Relaxed structures: YSi on InAs(110)

The contact is strained to fit the semiconductor's face, in one or more orientations, and the learned potential PET-MAD chose the terminations. DFT then relaxed each cell, with the semiconductor's middle held.

A periodic cell with two interfaces (As49In47Si24Y35), relaxed in r2SCAN:
155
Lattice="8.6379 0 0 0 12.2159 0 -0.4454 -0.6721 38.5084" pbc="T T T"
In 0 0 1.08
In 4.319 0 1.08
As 2.159 1.527 1.08
As 6.478 1.527 1.08
In 0 6.108 1.08
In 4.319 6.108 1.08
As 2.159 7.635 1.08
As 6.478 7.635 1.08
In 2.159 3.054 3.239
In 6.478 3.054 3.239
As 0 4.581 3.239
As 4.319 4.581 3.239
In 2.159 9.162 3.239
In 6.478 9.162 3.239
As 0 10.689 3.239
As 4.319 10.689 3.239
In 0 0 5.399
In 4.319 0 5.399
As 2.16 1.527 5.399
As 6.478 1.527 5.399
In 0 6.108 5.399
In 4.319 6.108 5.399
As 2.16 7.635 5.399
As 6.478 7.635 5.399
As -0.045 4.477 7.468
In 6.487 9.181 7.53
As 4.312 10.672 7.533
In 6.41 2.969 7.619
In 2.175 3.074 7.576
As 4.332 4.643 7.614
In 2.17 9.163 7.551
As 0.008 10.688 7.556
In 0.059 6.098 9.49
In -0.084 0.021 9.683
In 4.463 6.335 9.696
As 2.01 1.626 9.787
As 2.097 7.76 9.78
As 6.729 7.847 9.787
As 6.403 1.595 9.868
In 4.319 11.806 9.915
Y 4.104 2.237 11.599
In 0.203 2.663 11.784
In 0.272 8.815 11.829
As 4.62 4.931 11.988
As 0.181 5.275 12.059
As 0.451 11.43 12.252
As 4.418 8.873 12.354
Y 2.55 6.77 12.567
Y 6.514 6.896 12.59
Y 6.263 10.981 12.635
In 3.066 11.23 12.905
In 6.585 1.954 13.361
As 2.359 2.532 13.824
Y 4.465 4.524 14.936
Y 0.255 4.608 14.915
Y 0.301 0.652 14.982
Y 0.191 8.859 15.003
Y 4.476 8.844 15.141
Y 4.434 0.708 15.162
Si 2.334 6.696 15.588
Si 6.665 6.664 15.596
Si 6.646 10.839 15.694
Si 6.718 2.667 15.902
Si 2.328 10.812 15.873
Si 2.339 2.664 16.154
Si 6.674 4.742 17.281
Si 2.358 4.787 17.299
Si 6.682 8.806 17.309
Si 2.331 0.59 17.434
Si 6.686 0.609 17.369
Si 2.33 8.788 17.38
Y 0.179 6.761 17.923
Y 4.51 6.768 17.928
Y 0.153 2.68 18.019
Y 4.556 2.677 18.032
Y 0.165 10.793 18.006
Y 4.518 10.791 18.02
Y 6.654 0.626 20.337
Y 2.347 4.724 20.279
Y 6.663 4.743 20.281
Y 2.351 8.766 20.313
Y 6.692 8.767 20.307
Y 2.365 0.651 20.353
Si 0.186 6.733 20.925
Si 4.52 6.747 20.917
Si 0.191 2.694 20.959
Si 4.477 2.692 20.974
Si 0.197 10.789 20.971
Si 4.53 10.814 20.996
Si 0.178 0.645 22.466
Si 4.506 0.664 22.624
Si 0.179 4.718 22.602
Si 4.495 4.719 22.595
Si 4.543 8.783 22.592
Si 0.208 8.8 22.665
Y 6.63 2.722 23.125
Y 2.34 6.722 23.137
Y 2.311 2.701 23.221
Y 6.689 6.758 23.19
Y 2.381 10.821 23.218
Y 6.702 10.829 23.267
In -0.106 0.93 25.233
Y 4.438 0.761 25.522
Y 4.585 8.606 25.552
Y 0.15 4.728 25.803
Y 4.476 4.773 25.812
Y 0.315 8.705 25.766
As 6.539 2.801 25.873
As 2.4 6.65 25.92
As 2.648 10.599 26.019
As 2.134 2.405 26.121
As 6.725 6.745 26.092
In 6.858 11.124 26.542
Y 1.442 -0.096 27.959
In 4.799 0.084 28.388
In 6.127 8.221 28.445
In 1.439 7.653 28.542
Y 6.585 2.618 28.623
In 3.562 9.564 28.593
As 8.244 9.974 28.597
As 4.405 4.326 28.722
As -0.027 4.516 28.679
In 2.143 3.109 28.832
As 1.652 0.978 30.738
As 5.997 0.855 30.887
As 6.158 7.082 30.907
In 8.103 11.485 30.906
In 4.048 5.512 31.003
In 3.723 11.493 30.969
In 8.261 5.509 31.058
As 1.816 6.912 31.068
In 1.714 2.382 33.11
In 6.033 2.382 33.11
As 3.874 3.909 33.11
As 8.193 3.909 33.11
In 1.714 8.49 33.11
In 6.033 8.49 33.11
As 3.874 10.017 33.11
As 8.193 10.017 33.11
As 1.714 0.855 35.269
As 6.033 0.855 35.269
In 3.874 5.436 35.269
In 8.193 5.436 35.269
As 1.714 6.963 35.269
As 6.033 6.963 35.269
In 3.874 11.544 35.269
In 8.193 11.544 35.269
In 1.714 2.382 37.429
In 6.033 2.382 37.429
As 3.874 3.909 37.429
As 8.193 3.909 37.429
In 1.714 8.49 37.429
In 6.033 8.49 37.429
As 3.874 10.017 37.429
As 8.193 10.017 37.429
